Relaxed structures: R-3m Bi2Te3(0001) on Pnnm RuSb2(010)

7 cells of Bi2Te3(0001) on 6 of RuSb2(010), with [1-540] along [103]; the film is strained by +2.5% and −4.6% in the plane and +1.4% along its normal. The learned potential PET-MAD placed the film on the substrate, for up to three pairs of terminations. DFT then relaxed up to 6 Å on each side of the interface, with the rest of the substrate held and the rest of the film rigid, and the same atoms of each slab alone.

The strained slab of R-3m Bi2Te3(0001) alone (42 Bi and 63 Te atoms), relaxed in r2SCAN+rVV10:
105
Lattice="9.6037 5.9599 0 -9.6037 5.9599 0 0 0 43.2" pbc="T T F"
Te -0.401 2.495 7.142
Te 3.715 3.347 7.141
Te -7.26 5.05 7.141
Te -3.144 5.902 7.142
Te 0.971 6.753 7.142
Te 5.088 7.605 7.143
Te -1.772 10.158 7.142
Bi 1.922 1.593 8.864
Bi -4.938 4.149 8.864
Bi -0.823 4.999 8.864
Bi 3.294 5.851 8.864
Bi 7.409 6.701 8.864
Bi -3.567 8.405 8.864
Bi 0.55 9.256 8.864
Te -2.61 3.231 10.928
Te 1.506 4.082 10.928
Te 5.622 4.934 10.929
Te -5.354 6.636 10.929
Te -1.238 7.488 10.929
Te 2.878 8.34 10.929
Te 0.134 11.745 10.929
Bi -0.269 2.292 12.991
Bi 3.847 3.143 12.991
Bi -7.129 4.846 12.991
Bi -3.013 5.697 12.991
Bi 1.103 6.549 12.991
Bi 5.219 7.4 12.991
Bi -1.641 9.954 12.991
Te 2.041 1.408 14.733
Te -4.818 3.962 14.733
Te -0.703 4.813 14.733
Te 3.413 5.665 14.733
Te 7.529 6.516 14.733
Te -3.446 8.219 14.733
Te 0.669 9.07 14.733
Te -2.612 3.233 17.8
Te 1.504 4.085 17.8
Te 5.62 4.936 17.8
Te -5.356 6.639 17.8
Te -1.24 7.49 17.8
Te 2.876 8.342 17.8
Te 0.132 11.747 17.8
Bi -0.296 2.349 19.538
Bi 3.82 3.2 19.538
Bi -7.156 4.903 19.538
Bi -3.04 5.754 19.538
Bi 1.076 6.606 19.538
Bi 5.192 7.457 19.538
Bi -1.668 10.011 19.538
Te 2.001 1.47 21.602
Te -4.858 4.024 21.602
Te -0.743 4.875 21.602
Te 3.373 5.727 21.602
Te 7.489 6.578 21.602
Te -3.486 8.281 21.602
Te 0.629 9.132 21.602
Bi -2.556 3.143 23.664
Bi 1.56 3.995 23.664
Bi 5.676 4.846 23.664
Bi -5.3 6.549 23.664
Bi -1.184 7.4 23.664
Bi 2.932 8.252 23.664
Bi 0.188 11.657 23.664
Te -0.245 2.259 25.406
Te 3.871 3.11 25.406
Te -7.105 4.813 25.406
Te -2.989 5.665 25.406
Te 1.127 6.516 25.406
Te 5.243 7.367 25.406
Te -1.617 9.922 25.406
Te 1.962 1.53 28.473
Te -4.898 4.085 28.473
Te -0.782 4.936 28.473
Te 3.333 5.787 28.473
Te 7.449 6.639 28.473
Te -3.526 8.342 28.473
Te 0.59 9.193 28.473
Bi -2.583 3.2 30.211
Bi 1.533 4.052 30.211
Bi 5.649 4.903 30.211
Bi -5.327 6.606 30.211
Bi -1.211 7.457 30.211
Bi 2.905 8.309 30.211
Bi 0.161 11.714 30.211
Te -0.251 2.274 32.266
Te 3.865 3.125 32.266
Te -7.111 4.828 32.266
Te -2.995 5.68 32.266
Te 1.121 6.531 32.266
Te 5.237 7.382 32.266
Te -1.623 9.937 32.266
Bi 2.082 1.352 34.344
Bi -4.778 3.906 34.344
Bi -0.662 4.758 34.344
Bi 3.454 5.609 34.344
Bi 7.57 6.46 34.344
Bi -3.406 8.163 34.344
Bi 0.71 9.015 34.344
Te -2.455 3.004 36.074
Te 1.66 3.855 36.074
Te 5.776 4.707 36.074
Te -5.199 6.41 36.074
Te -1.084 7.261 36.074
Te 3.032 8.113 36.074
Te 0.288 11.518 36.074
